Relaxed point defects in GaAl2O5 (Pnnm)

Each is one defect in a periodic cell, named by the atoms that it adds and removes. Nearby atoms may have rearranged, and its site needn't be the most stable one. Unless it was free, the lattice is the bulk crystal's, which may come from another functional.

Mg in place of one Al atom (Al15Ga8MgO40, charge -1), loosely relaxed in r2SCAN:
64
Lattice="7.8383 0 5.8747 -7.8383 0 5.8747 0 -8.3445 5.8747" pbc="T T T"
Al -2.317 -1.675 2.963
O 0.96 -0.802 3.056
O 2.58 -2.82 4.449
O -1.34 -1.399 4.371
Al 0.006 -0.004 4.421
O -0.753 -7.288 5.724
O -0.031 -4.872 5.734
Al -1.613 -5.814 5.843
Ga 1.549 -6.044 5.855
O 2.957 -4.914 5.869
O -2.993 -3.383 5.876
Al 1.658 -2.483 5.882
Ga -1.529 -2.35 5.885
O 0.822 -0.954 5.899
O 0.086 -3.439 6.023
Mg -0.002 -8.341 7.334
O -2.512 -5.497 7.298
Al -3.917 -4.174 7.336
Al 3.921 -4.172 7.346
O -5.317 -2.846 7.297
O 2.62 -2.762 7.303
Al 0.001 -0.001 7.328
O 1.517 -6.993 7.367
O -1.375 -1.347 7.379
O 6.312 -1.34 7.365
O -3.958 -7.649 8.6
O -3.878 -0.702 8.61
Al 2.314 -6.668 8.839
Ga -2.37 -6.506 8.805
Ga 5.473 -6.526 8.829
O -4.714 -5.129 8.792
O 3.102 -5.111 8.826
O -3.125 -3.218 8.791
O 4.731 -3.231 8.828
Ga -5.466 -1.841 8.809
Ga 2.367 -1.82 8.83
Al -2.324 -1.673 8.788
O 0.895 -0.813 8.78
O -0.958 -7.545 8.938
O 3.883 -7.65 9.044
O 3.955 -0.691 9.058
O -6.368 -7.062 10.224
O 1.343 -6.951 10.249
O -1.463 -1.287 10.224
O -2.586 -5.537 10.326
O 5.274 -5.498 10.304
Al -3.918 -4.174 10.287
Al 3.92 -4.177 10.269
O 2.566 -2.853 10.304
Al 0.004 -0.002 10.263
O 0.032 -3.468 11.634
O 0.759 -1.056 11.608
O -2.956 -3.432 11.742
Al 1.617 -2.531 11.718
Ga -1.552 -2.298 11.73
O -0.817 -7.392 11.776
Ga 1.532 -5.995 11.758
Al -1.657 -5.864 11.756
O 2.993 -4.959 11.753
O -0.086 -4.91 11.882
O -2.613 -5.579 13.179
O 1.373 -6.997 13.252
O -0.89 -7.531 14.652
Al 2.328 -6.676 14.657

Mg in place of one Al atom (Al15Ga8MgO40, charge +1), loosely relaxed in r2SCAN:
64
Lattice="7.8383 0 5.8747 -7.8383 0 5.8747 0 -8.3445 5.8747" pbc="T T T"
Al -0.016 -0.015 1.399
O 0.927 -0.732 2.795
Al -2.274 -1.679 2.961
Al 0.038 -0.003 4.277
O -1.313 -1.328 4.367
O 2.465 -1.524 4.831
O -0.096 -3.624 5.327
O 1.125 -1.102 5.412
O 2.774 -4.688 5.639
Ga 1.481 -5.969 5.813
Ga -1.517 -2.412 5.81
O -0.832 -7.415 5.874
Al -1.625 -5.871 5.938
Mg 1.683 -2.974 5.907
O -3.054 -3.32 5.978
O -0.094 -4.869 6.129
O 1.425 -6.971 7.308
O -2.552 -5.487 7.358
Al -3.968 -4.185 7.389
O -5.401 -2.903 7.44
O -1.166 -1.502 7.369
O 6.418 -1.354 7.362
Al 3.974 -4.116 7.458
O 2.584 -2.944 7.522
O -3.8 -0.661 8.42
O -3.977 -7.671 8.75
O -0.922 -7.572 8.752
Al 2.296 -6.666 8.777
Ga -2.391 -6.573 8.791
Ga -5.401 -1.681 8.799
Al -2.261 -1.671 8.755
O 0.929 -0.749 8.838
Ga 5.386 -6.456 8.866
O -4.665 -5.195 8.858
O 3.214 -5.187 8.87
O -3.255 -3.151 8.938
O 4.816 -3.247 8.901
Ga 2.341 -1.861 8.902
O 3.862 -7.652 8.953
O 3.972 -0.757 9
O -6.531 -6.98 10.208
O 1.305 -6.929 10.177
O -1.412 -1.364 10.231
Al -3.724 -4.358 10.288
Al -0.04 -0.022 10.303
O -2.462 -5.644 10.365
O 5.335 -5.475 10.384
Al 3.934 -4.16 10.353
O 2.556 -2.849 10.41
Ga 1.569 -6.046 11.732
O 0.015 -3.514 11.677
Ga -1.576 -2.358 11.742
O 0.767 -1.005 11.724
O -0.713 -7.527 11.782
Al -1.559 -5.979 11.814
O 3.001 -4.983 11.798
O -3.026 -3.435 11.755
Al 1.588 -2.545 11.818
O -0.046 -4.95 11.951
O -2.626 -5.593 13.138
O 1.379 -7.053 13.239
Al -0.036 -8.294 13.344
O -1.03 -7.59 14.698
Al 2.295 -6.719 14.682

Mg in place of one Al atom (Al15Ga8MgO40, charge +3, atomic moments summing to 1.7 μB), loosely relaxed in r2SCAN:
64
Lattice="7.8383 0 5.8747 -7.8383 0 5.8747 0 -8.3445 5.8747" pbc="T T T"
Al -0.004 -0.016 1.393
O 0.973 -0.688 2.816
Al -2.209 -1.667 2.961
O -1.23 -1.331 4.381
O 2.34 -1.748 4.79
O -0.144 -3.596 5.319
O 1.243 -1.145 5.351
O 2.797 -4.748 5.679
Ga 1.501 -6.035 5.792
Ga -1.557 -2.376 5.836
O -0.825 -7.406 5.878
Al -1.611 -5.857 5.944
O -3.088 -3.295 5.981
Mg 1.625 -3.173 6.011
O -0.066 -4.85 6.114
O 1.418 -6.969 7.319
O -2.548 -5.437 7.351
Al -4.002 -4.191 7.389
O -5.451 -2.94 7.385
O -1.199 -1.474 7.386
O 6.5 -1.403 7.367
Al 4.031 -4.124 7.451
O 2.653 -2.914 7.527
O -3.8 -0.592 8.439
O -0.958 -7.584 8.73
Ga -5.366 -1.663 8.652
O -3.956 -7.662 8.821
Al 2.277 -6.65 8.785
Ga -2.397 -6.535 8.78
O 3.183 -5.135 8.849
Al -2.283 -1.653 8.782
O 0.905 -0.789 8.829
Ga 5.404 -6.447 8.887
O -4.656 -5.206 8.859
O 4.836 -3.232 8.912
Ga 2.376 -1.815 8.918
O 4.015 -0.758 8.941
O 3.854 -7.619 9.048
O -3.361 -3.083 8.951
Al 0.003 -8.268 10.112
O -6.532 -7.014 10.184
O 1.298 -6.92 10.198
O -1.416 -1.357 10.245
Al -3.742 -4.352 10.296
Al -0.045 -0.029 10.314
O -2.432 -5.592 10.355
O 5.315 -5.441 10.393
Al 3.929 -4.142 10.358
O 2.556 -2.86 10.391
O -0.002 -3.554 11.535
Ga -1.569 -2.372 11.737
O 0.79 -0.993 11.715
O -0.702 -7.535 11.781
Al -1.554 -5.972 11.814
Ga 1.541 -6.035 11.763
O 3.002 -4.999 11.781
O -3.035 -3.425 11.765
Al 1.543 -2.564 11.772
O -0.047 -4.93 12.035
O 1.401 -7.114 13.228
O -2.616 -5.601 13.154
Al -0.082 -8.271 13.388
O -1.03 -7.576 14.73
Al 2.306 -6.731 14.675

Mg in place of one Al atom (Al15Ga8MgO40, atomic moments summing to 0.9 μB), relaxed in r2SCAN:
64
Lattice="7.8383 0 5.8747 -7.8383 0 5.8747 0 -8.3445 5.8747" pbc="T T T"
Al -2.323 -1.688 2.965
O 0.948 -0.811 3.064
O -1.331 -1.383 4.367
O 2.581 -2.81 4.454
Al -0.001 -0.001 4.452
O -0.753 -7.285 5.73
O -0.03 -4.871 5.731
Al -1.615 -5.803 5.838
Ga 1.551 -6.044 5.858
O 2.952 -4.91 5.872
O -2.99 -3.385 5.877
Al 1.66 -2.488 5.892
Ga -1.527 -2.349 5.891
O 0.814 -0.956 5.903
O 0.086 -3.439 6.02
Mg -0.003 -8.342 7.319
O -2.513 -5.496 7.297
Al -3.919 -4.17 7.34
Al 3.919 -4.168 7.344
O -5.32 -2.842 7.296
O 2.631 -2.753 7.307
O 1.503 -7.003 7.377
O -1.377 -1.335 7.378
O 6.323 -1.33 7.378
O -3.95 -7.664 8.573
O -3.891 -0.682 8.579
Al 2.32 -6.651 8.834
Ga -2.394 -6.491 8.808
Ga 5.471 -6.52 8.83
O -4.709 -5.134 8.793
O 3.097 -5.1 8.829
O -3.13 -3.209 8.796
O 4.74 -3.241 8.831
Ga -5.448 -1.851 8.808
Ga 2.368 -1.819 8.834
Al -2.331 -1.663 8.786
O 0.89 -0.818 8.783
O -0.952 -7.532 8.942
O 3.875 -7.65 9.076
O 3.961 -0.687 9.092
O -6.365 -7.072 10.23
O 1.333 -6.964 10.24
O -1.473 -1.271 10.229
O -2.591 -5.538 10.331
O 5.259 -5.498 10.307
Al -3.922 -4.172 10.29
Al 3.918 -4.171 10.273
O 2.572 -2.848 10.308
Al -0.002 0.001 10.259
O 0.026 -3.465 11.636
O 0.749 -1.057 11.606
O -2.957 -3.428 11.743
Al 1.613 -2.538 11.716
Ga -1.555 -2.293 11.735
O -0.813 -7.386 11.777
Ga 1.529 -5.996 11.762
Al -1.661 -5.855 11.764
O 2.99 -4.958 11.753
O -0.087 -4.909 11.867
Al 0 -8.343 13.212
O -2.625 -5.579 13.181
O 1.376 -7.006 13.251
O -0.891 -7.524 14.656
Al 2.329 -6.679 14.659

Mg in place of one Al atom (Al15Ga8MgO40, charge +2, atomic moments summing to 0.9 μB), loosely relaxed in r2SCAN:
64
Lattice="7.8383 0 5.8747 -7.8383 0 5.8747 0 -8.3445 5.8747" pbc="T T T"
Al -0.014 -0.015 1.395
O 0.947 -0.698 2.806
Al -2.224 -1.678 2.972
O -1.231 -1.329 4.386
O 2.329 -1.769 4.747
O -0.126 -3.582 5.339
O 1.249 -1.172 5.324
O 2.794 -4.744 5.65
Ga 1.504 -6.027 5.801
Ga -1.568 -2.384 5.841
O -0.818 -7.406 5.886
Al -1.605 -5.854 5.942
O -3.094 -3.287 5.986
Mg 1.648 -3.164 6.008
O -0.063 -4.849 6.115
O 1.429 -6.965 7.326
O -2.536 -5.448 7.353
Al -3.984 -4.195 7.379
O -5.456 -2.945 7.381
O -1.197 -1.469 7.386
O 6.476 -1.385 7.373
Al 4.016 -4.098 7.48
O 2.653 -2.891 7.503
O -3.801 -0.628 8.45
Ga -5.39 -1.652 8.622
O -0.949 -7.561 8.738
O -3.964 -7.661 8.836
Al 2.294 -6.63 8.79
Ga -2.408 -6.538 8.781
Al -2.277 -1.672 8.78
O 0.91 -0.773 8.834
Ga 5.374 -6.43 8.892
O -4.662 -5.21 8.851
O 3.217 -5.157 8.869
O 4.845 -3.232 8.919
O -3.33 -3.109 8.944
Ga 2.364 -1.834 8.898
O 3.849 -7.635 9.022
O 4.012 -0.763 8.956
Al 0.002 -8.266 10.111
O -6.542 -7 10.19
O 1.316 -6.943 10.203
O -1.419 -1.361 10.247
Al -3.732 -4.36 10.291
Al -0.045 -0.026 10.315
O -2.434 -5.61 10.359
O 5.346 -5.441 10.4
Al 3.935 -4.144 10.358
O 2.549 -2.853 10.385
O -0.008 -3.538 11.554
Ga -1.581 -2.368 11.748
O 0.787 -0.988 11.722
O -0.7 -7.531 11.784
Al -1.557 -5.969 11.82
Ga 1.557 -6.03 11.757
O 3.011 -5.002 11.791
O -3.034 -3.43 11.758
Al 1.547 -2.56 11.758
O -0.045 -4.939 12.004
O 1.387 -7.099 13.229
O -2.615 -5.598 13.15
Al -0.096 -8.258 13.407
O -1.046 -7.563 14.741
Al 2.298 -6.737 14.678

Co in place of one Al atom (Al15CoGa8O40), loosely relaxed in r2SCAN:
64
Lattice="7.8383 0 5.8747 -7.8383 0 5.8747 0 -8.3445 5.8747" pbc="T T T"
Co 0.001 -0.001 1.47
Al -2.297 -1.666 2.941
O 0.891 -0.827 2.962
O 2.542 -2.834 4.439
O -1.395 -1.317 4.378
Al 0.001 -0.001 4.417
O -0.807 -7.383 5.844
Ga 1.553 -6.028 5.87
Al -1.622 -5.843 5.873
O 2.997 -4.964 5.871
O -0.047 -4.905 5.876
O -3.005 -3.377 5.872
O 0.043 -3.443 5.87
Al 1.622 -2.506 5.872
Ga -1.559 -2.323 5.875
O 0.793 -0.973 5.875
O -2.539 -5.504 7.302
Al -3.918 -4.172 7.344
Al 3.921 -4.172 7.342
O -5.295 -2.839 7.301
O 2.544 -2.839 7.301
Al 0.001 0 7.34
O 1.393 -7.023 7.377
O -1.38 -1.331 7.379
O 6.447 -1.321 7.377
O -3.961 -7.616 8.806
O 3.877 -7.617 8.81
O -0.891 -7.522 8.837
Al 2.299 -6.679 8.816
Ga -2.359 -6.497 8.803
Ga 5.477 -6.497 8.807
O -4.716 -5.137 8.806
O 3.123 -5.142 8.809
O -3.12 -3.209 8.807
O 4.718 -3.204 8.809
Ga -5.478 -1.849 8.803
Ga 2.363 -1.849 8.808
Al -2.299 -1.673 8.808
O 0.915 -0.799 8.807
O -3.876 -0.73 8.802
O 3.964 -0.729 8.808
O -6.458 -7.01 10.235
O -1.379 -1.335 10.236
O 1.397 -7.028 10.252
O -2.542 -5.513 10.314
O 5.3 -5.506 10.314
Al -3.919 -4.174 10.272
Al 3.919 -4.173 10.276
O 2.536 -2.843 10.312
Al 0.001 -0.001 10.277
O -0.791 -7.373 11.75
Ga 1.561 -6.022 11.749
Al -1.621 -5.84 11.746
O 3.007 -4.969 11.747
O -0.042 -4.903 11.741
O -2.995 -3.381 11.744
Al 1.624 -2.504 11.748
Ga -1.551 -2.318 11.746
O 0.806 -0.965 11.718
O 0.048 -3.441 11.756
O -2.54 -5.503 13.177
O 1.383 -7.015 13.253
O -0.913 -7.547 14.682
Al 2.301 -6.673 14.682

Co in place of one Al atom (Al15CoGa8O40, charge +2, atomic moments summing to 1.9 μB), relaxed in r2SCAN:
64
Lattice="7.8383 0 5.8747 -7.8383 0 5.8747 0 -8.3445 5.8747" pbc="T T T"
Co 0.001 0.001 1.478
Al -2.303 -1.683 2.947
O 0.896 -0.793 2.902
O 2.514 -2.846 4.432
O -1.359 -1.319 4.353
Al 0.001 -0.001 4.459
O -0.04 -4.907 5.847
O -0.782 -7.396 5.913
Ga 1.567 -6.007 5.852
Al -1.625 -5.814 5.88
O 3.009 -4.971 5.872
O 0.043 -3.458 5.894
O -2.992 -3.389 5.867
Al 1.625 -2.512 5.88
Ga -1.551 -2.319 5.875
O 0.795 -0.975 5.866
O -2.536 -5.496 7.305
Al 3.92 -4.173 7.344
O -5.295 -2.846 7.302
O 2.549 -2.845 7.303
Al 0.001 0 7.341
O 1.361 -7.031 7.375
Al -3.917 -4.172 7.35
O -1.373 -1.325 7.378
O 6.48 -1.315 7.375
O -3.96 -7.629 8.808
O -0.894 -7.553 8.776
O 3.864 -7.612 8.796
Al 2.304 -6.663 8.822
Ga -2.403 -6.482 8.805
Ga 5.472 -6.493 8.796
O -4.699 -5.157 8.812
O 3.111 -5.13 8.809
O -3.137 -3.188 8.814
O 4.729 -3.216 8.81
Ga -5.433 -1.863 8.804
Ga 2.367 -1.854 8.798
Al -2.291 -1.662 8.811
O 0.917 -0.802 8.819
O -3.876 -0.717 8.795
O 3.976 -0.733 8.782
O 1.358 -7.025 10.227
Al 0 -0.001 10.248
O -6.469 -7.034 10.252
O -2.516 -5.502 10.308
O 5.282 -5.536 10.326
Al -3.92 -4.174 10.27
Al 3.919 -4.174 10.272
O 2.553 -2.814 10.325
O -1.369 -1.312 10.253
O -0.793 -7.37 11.741
Ga 1.551 -6.025 11.749
O 2.995 -4.958 11.743
O -3.008 -3.375 11.746
O 0.042 -3.438 11.745
Ga -1.565 -2.341 11.728
Al -1.622 -5.833 11.754
O -0.042 -4.889 11.757
Al 1.626 -2.531 11.755
O 0.784 -0.949 11.788
O -2.545 -5.498 13.178
O 1.377 -7.023 13.251
O -0.916 -7.545 14.692
Al 2.293 -6.683 14.684

Co in place of one Al atom (Al15CoGa8O40, charge -1, atomic moments summing to 0.9 μB), loosely relaxed in r2SCAN:
64
Lattice="7.8383 0 5.8747 -7.8383 0 5.8747 0 -8.3445 5.8747" pbc="T T T"
Co -0.03 -0.002 1.461
O 0.96 -0.738 2.944
Al -2.25 -1.696 3.016
O -1.246 -1.448 4.409
Al 0.03 -0.005 4.428
O 2.469 -2.861 4.468
O -0.115 -5.025 5.281
Al -1.591 -5.88 5.798
Ga 1.434 -5.919 5.792
O 2.974 -4.955 5.887
O -2.98 -3.387 5.856
Al 1.589 -2.469 5.948
Ga -1.438 -2.435 5.95
O 0.87 -0.863 5.895
O 0.111 -3.33 6.458
O 1.244 -6.892 7.344
O -2.465 -5.477 7.275
Al -3.891 -4.156 7.334
Al 3.927 -4.158 7.341
O -5.236 -2.774 7.313
O 2.718 -2.693 7.271
O 6.448 -1.371 7.411
O -1.481 -1.229 7.35
O -3.948 -7.655 8.581
O 3.831 -7.649 8.555
Al 2.253 -6.657 8.742
Ga -2.365 -6.502 8.762
Ga 5.437 -6.533 8.802
O -4.706 -5.142 8.783
O 3.08 -5.111 8.767
O -3.134 -3.203 8.832
O 4.757 -3.237 8.85
Ga -5.469 -1.842 8.846
Ga 2.403 -1.81 8.814
Al -2.313 -1.659 8.806
O 0.919 -0.803 8.772
O -0.95 -7.597 8.858
O -3.886 -0.69 9.03
O 4.012 -0.697 9.056
O 1.41 -6.987 10.225
O -1.319 -1.415 10.203
O -6.356 -7.116 10.262
O 5.122 -5.654 10.347
O -2.602 -5.574 10.303
Al -3.946 -4.188 10.283
Al 3.911 -4.188 10.278
O 2.526 -2.838 10.304
Al 0.019 -0.03 10.283
O -0.06 -4.89 11.613
O 6.933 -7.502 11.704
O -0.793 -7.349 11.724
Ga 1.541 -6.012 11.742
Al -1.644 -5.826 11.727
O -2.944 -3.435 11.722
O 0.806 -0.985 11.738
O 2.955 -4.909 11.773
Al 1.647 -2.513 11.766
Ga -1.529 -2.322 11.75
O 0.067 -3.451 11.877
Al -0.02 -8.316 13.21
O -2.526 -5.503 13.188
O 1.324 -6.938 13.28
O -0.917 -7.54 14.718
Al 2.314 -6.687 14.682

Co in place of one Al atom (Al15CoGa8O40, charge +1, atomic moments summing to 1 μB), relaxed in r2SCAN:
64
Lattice="7.8383 0 5.8747 -7.8383 0 5.8747 0 -8.3445 5.8747" pbc="T T T"
Co 0.002 -0.001 1.477
O 0.886 -0.813 2.932
Al -2.297 -1.676 2.955
O 2.528 -2.839 4.437
O -1.376 -1.315 4.371
Al 0.002 -0.002 4.446
O -0.796 -7.396 5.882
Ga 1.558 -6.017 5.852
Al -1.627 -5.828 5.876
O 3.002 -4.971 5.874
O -0.043 -4.912 5.884
O 0.045 -3.455 5.874
O -2.996 -3.386 5.869
Al 1.621 -2.511 5.877
Ga -1.556 -2.324 5.878
O 0.794 -0.976 5.871
O -2.536 -5.504 7.305
Al -3.917 -4.172 7.342
Al 3.92 -4.172 7.346
O -5.297 -2.839 7.304
O 2.549 -2.843 7.3
Al 0.001 0 7.343
O 1.359 -7.038 7.378
O -1.378 -1.325 7.378
O 6.48 -1.309 7.378
O -3.955 -7.624 8.804
O 3.865 -7.613 8.776
O -0.884 -7.536 8.805
Al 2.299 -6.672 8.828
Ga -2.38 -6.489 8.803
Ga 5.474 -6.496 8.8
O -4.705 -5.147 8.81
O 3.11 -5.136 8.805
O -3.13 -3.2 8.811
O 4.728 -3.21 8.807
Ga -5.456 -1.856 8.804
Ga 2.365 -1.85 8.8
Al -2.299 -1.667 8.805
O 0.916 -0.801 8.814
O -3.881 -0.723 8.804
O 3.976 -0.734 8.776
O -6.459 -7.025 10.241
O 1.378 -7.029 10.245
O -1.377 -1.321 10.241
O -2.528 -5.51 10.312
O 5.29 -5.528 10.318
Al -3.919 -4.174 10.269
Al 3.919 -4.174 10.278
O 2.544 -2.823 10.317
Al 0 0 10.256
O -0.791 -7.368 11.744
O 2.997 -4.96 11.745
O -0.044 -4.889 11.741
O -3 -3.376 11.748
Ga -1.557 -2.327 11.727
Ga 1.557 -6.022 11.752
Al -1.619 -5.835 11.752
O 0.044 -3.433 11.767
Al 1.628 -2.518 11.752
O 0.796 -0.95 11.757
O -2.543 -5.499 13.177
O 1.38 -7.02 13.252
O -0.915 -7.544 14.688
Al 2.301 -6.679 14.68

Co in place of one Al atom (Al15CoGa8O40, charge +4, atomic moments summing to 1.7 μB), loosely relaxed in r2SCAN:
64
Lattice="7.8383 0 5.8747 -7.8383 0 5.8747 0 -8.3445 5.8747" pbc="T T T"
Al -0.006 0 1.449
Al -2.285 -1.649 2.948
O 0.894 -0.814 2.918
O -1.29 -1.377 4.362
Al 0.02 -0.013 4.36
O 2.717 -2.655 4.473
O -0.734 -7.309 5.872
Ga 1.49 -6.063 5.869
Al -1.702 -5.851 5.874
O -0.083 -4.89 5.854
O 2.675 -4.624 5.875
O 0.088 -3.487 5.863
O -3.027 -3.379 5.871
Co 1.715 -2.804 5.876
Ga -1.64 -2.276 5.874
O 0.918 -1.145 5.872
O -2.582 -5.479 7.32
O -5.279 -2.815 7.305
O 2.725 -2.648 7.272
O 1.449 -7.068 7.371
Al -3.958 -4.163 7.354
Al 3.966 -4.173 7.374
O -1.288 -1.381 7.389
O 6.402 -1.273 7.363
Al 0.016 -0.012 7.382
O -3.944 -7.635 8.582
O -3.843 -0.649 8.552
Ga -5.428 -1.743 8.747
O -0.9 -7.533 8.81
Al 2.32 -6.658 8.817
Ga -2.362 -6.498 8.799
Ga 5.482 -6.494 8.822
O -4.768 -5.081 8.835
O 3.082 -5.088 8.78
O -3.133 -3.189 8.823
O 4.695 -3.179 8.806
Al -2.283 -1.656 8.805
O 0.897 -0.812 8.823
Ga 2.413 -1.747 8.88
O 3.9 -7.63 9.02
O 3.991 -0.643 9.084
O -6.383 -7.076 10.247
O 1.398 -7.066 10.245
Al -3.881 -4.177 10.246
O 5.243 -5.487 10.308
Al 3.87 -4.166 10.27
O 2.516 -2.844 10.308
O -1.423 -1.289 10.259
Al -0.007 -0.007 10.3
O -2.667 -5.618 10.365
O -0.085 -4.938 11.642
O -0.735 -7.472 11.744
Ga 1.545 -6.044 11.744
Al -1.642 -5.949 11.742
O -2.988 -3.449 11.744
O 2.954 -4.937 11.755
Al 1.594 -2.544 11.755
Ga -1.564 -2.316 11.751
O 0.735 -1.014 11.753
O 0.006 -3.513 11.873
O -2.623 -5.586 13.141
O 1.386 -7.056 13.249
O -0.9 -7.538 14.687
Al 2.319 -6.656 14.673

Co in place of one Al atom (Al15CoGa8O40, charge -2), loosely relaxed in r2SCAN:
64
Lattice="7.8383 0 5.8747 -7.8383 0 5.8747 0 -8.3445 5.8747" pbc="T T T"
Co -0.029 -0.002 1.469
O 0.98 -0.728 2.93
Al -2.125 -1.814 3.067
O -3.321 -0.703 3.633
O -0.956 -1.703 4.357
Al 0.017 -0.045 4.411
O 2.546 -2.751 4.498
Ga 1.473 -5.954 5.878
O -0.121 -4.861 5.864
O -2.879 -3.536 5.907
Ga -1.46 -2.416 5.935
Al -1.75 -5.864 5.987
O 2.85 -4.78 5.961
Al 1.748 -2.429 6.033
O 0.872 -0.894 5.987
O 0.14 -3.462 6.329
O -5.179 -2.692 7.24
O 1.305 -6.944 7.387
O -2.706 -5.69 7.416
Al -3.928 -4.214 7.378
Al 3.965 -4.108 7.372
O 2.885 -2.494 7.358
O 6.476 -1.418 7.397
O -1.452 -1.309 7.372
O 3.845 -7.652 8.576
O -0.985 -7.616 8.847
Ga -2.837 -7.132 8.795
Al 2.282 -6.673 8.795
Ga 5.433 -6.496 8.808
O 3.083 -5.108 8.78
O -4.952 -4.951 8.796
O 4.934 -3.382 8.821
O -3.115 -3.242 8.842
Ga -5.461 -1.847 8.81
Al -2.316 -1.678 8.835
Ga 2.808 -1.211 8.807
O 0.983 -0.689 8.792
O -3.875 -0.691 9.057
O -6.509 -6.909 10.227
Al 3.905 -4.126 10.237
O 2.678 -2.657 10.199
O -1.33 -1.415 10.234
O 1.428 -7.037 10.263
O -2.91 -5.849 10.253
Al -3.988 -4.233 10.253
Al 0.014 -0.01 10.272
O 5.158 -5.642 10.38
O -0.168 -4.873 11.283
O -0.901 -7.446 11.643
Al -1.776 -5.911 11.585
Al 1.728 -2.489 11.636
O 6.983 -7.389 11.715
Ga 1.426 -5.923 11.694
O 2.847 -4.8 11.711
O -2.87 -3.563 11.668
Ga -1.489 -2.388 11.747
O 0.832 -0.961 11.7
O 0.096 -3.496 11.796
O -2.571 -5.587 13.121
Al -0.046 -8.297 13.227
O 0.908 -6.625 13.277
O 3.285 -7.618 13.976
Al 2.09 -6.513 14.562
O -1.024 -7.629 14.727

Co in place of one Al atom (Al15CoGa8O40, charge +3, atomic moments summing to 1 μB), loosely relaxed in r2SCAN:
64
Lattice="7.8383 0 5.8747 -7.8383 0 5.8747 0 -8.3445 5.8747" pbc="T T T"
Al -0.009 -0.006 1.445
O 0.895 -0.805 2.918
Al -2.279 -1.654 2.957
O -1.283 -1.371 4.374
O 2.78 -2.636 4.467
O -0.757 -7.343 5.872
Ga 1.469 -6.032 5.871
Al -1.707 -5.882 5.875
O -0.126 -4.914 5.86
O 2.663 -4.597 5.877
O 0.046 -3.511 5.874
O -3.038 -3.381 5.874
Co 1.741 -2.802 5.879
Ga -1.617 -2.313 5.874
O 0.95 -1.176 5.874
O -2.601 -5.503 7.311
O -5.29 -2.826 7.314
O 2.793 -2.627 7.281
O 1.434 -7.041 7.368
Al -3.956 -4.168 7.353
Al 3.986 -4.154 7.376
O -1.284 -1.373 7.376
O 6.407 -1.29 7.37
O -3.843 -0.664 8.534
O -3.95 -7.643 8.599
O -0.908 -7.526 8.8
Al 2.313 -6.66 8.814
Ga -2.38 -6.506 8.805
Ga 5.465 -6.503 8.819
O -4.757 -5.088 8.835
O 3.086 -5.091 8.784
O -3.102 -3.202 8.797
O 4.736 -3.202 8.83
Ga -5.439 -1.748 8.764
Al -2.273 -1.656 8.797
O 0.896 -0.808 8.828
Ga 2.403 -1.749 8.865
O 3.889 -7.638 9.001
O 3.994 -0.661 9.106
Al 0.003 -8.324 10.211
O 1.399 -7.06 10.249
Al -3.859 -4.157 10.249
O -6.396 -7.047 10.253
O 5.226 -5.51 10.318
Al 3.876 -4.168 10.272
O 2.528 -2.842 10.305
O -1.424 -1.301 10.257
Al -0.007 -0.012 10.302
O -2.659 -5.615 10.362
O -0.732 -7.456 11.747
Ga 1.524 -6.035 11.748
Al -1.638 -5.92 11.746
O -0.084 -4.939 11.696
O -2.948 -3.477 11.746
O 2.952 -4.939 11.753
O 0.023 -3.487 11.811
Al 1.597 -2.536 11.75
Ga -1.556 -2.325 11.753
O 0.756 -1.003 11.752
O -2.637 -5.6 13.141
O 1.395 -7.056 13.247
Al 0.004 -8.324 13.287
O -0.909 -7.531 14.7
Al 2.316 -6.663 14.679

Si in place of one O atom (Al16Ga8O39Si, charge -2), loosely relaxed in r2SCAN:
64
Lattice="7.8383 0 5.8747 -7.8383 0 5.8747 0 -8.3445 5.8747" pbc="T T T"
Al -0.018 -0.045 1.446
O 0.866 -0.837 2.92
Al -2.328 -1.683 3.016
O -1.371 -1.335 4.42
O 2.497 -2.847 4.474
O -3.14 -3.294 5.844
Ga 1.54 -6.006 5.872
Al -1.596 -5.943 5.87
O 3.012 -4.95 5.906
O 0.87 -0.792 5.869
O -0.062 -5.094 6.008
Ga -1.478 -2.416 5.976
Al 1.652 -2.391 5.978
O -2.653 -5.579 7.223
Si 0.017 -3.718 7.192
O 3.018 -2.478 7.153
O 1.422 -7.104 7.334
Al -3.968 -4.159 7.292
Al 3.991 -4.142 7.331
O -5.331 -2.806 7.303
O -1.596 -1.007 7.309
O 6.369 -1.356 7.395
O -3.995 -7.694 8.539
O 3.876 -7.626 8.738
Ga -2.403 -6.547 8.732
Ga 2.322 -1.875 8.719
Al -2.295 -1.718 8.729
O 0.905 -0.765 8.741
O -0.926 -7.556 8.77
Al 2.308 -6.649 8.751
Ga 5.475 -6.518 8.825
O -4.793 -5.122 8.776
O 3.127 -5.108 8.759
O 4.8 -3.273 8.849
O -3.204 -3.212 8.799
Ga -5.497 -1.858 8.841
O -3.896 -0.739 8.98
O 3.931 -0.692 9.148
O 1.385 -6.996 10.166
Al -3.979 -4.206 10.245
O 2.498 -2.848 10.232
O -1.37 -1.374 10.166
Al -0.016 -8.343 10.274
O -6.379 -7.073 10.262
O -2.696 -5.644 10.26
Al 3.918 -4.164 10.276
Al 0.003 -0.023 10.261
O 5.256 -5.558 10.352
O -0.106 -4.85 11.584
O 6.953 -7.541 11.723
O -0.777 -7.239 11.673
Ga 1.455 -6.014 11.685
Al -1.704 -5.735 11.682
O 2.891 -4.925 11.709
O -2.816 -3.575 11.663
Al 1.641 -2.532 11.705
Ga -1.544 -2.298 11.718
O 0.766 -1.02 11.727
O 0.051 -3.418 11.81
Al -0.058 -8.247 13.173
O -2.532 -5.534 13.195
O 1.306 -6.905 13.252
O -0.839 -7.439 14.737
Al 2.289 -6.691 14.657
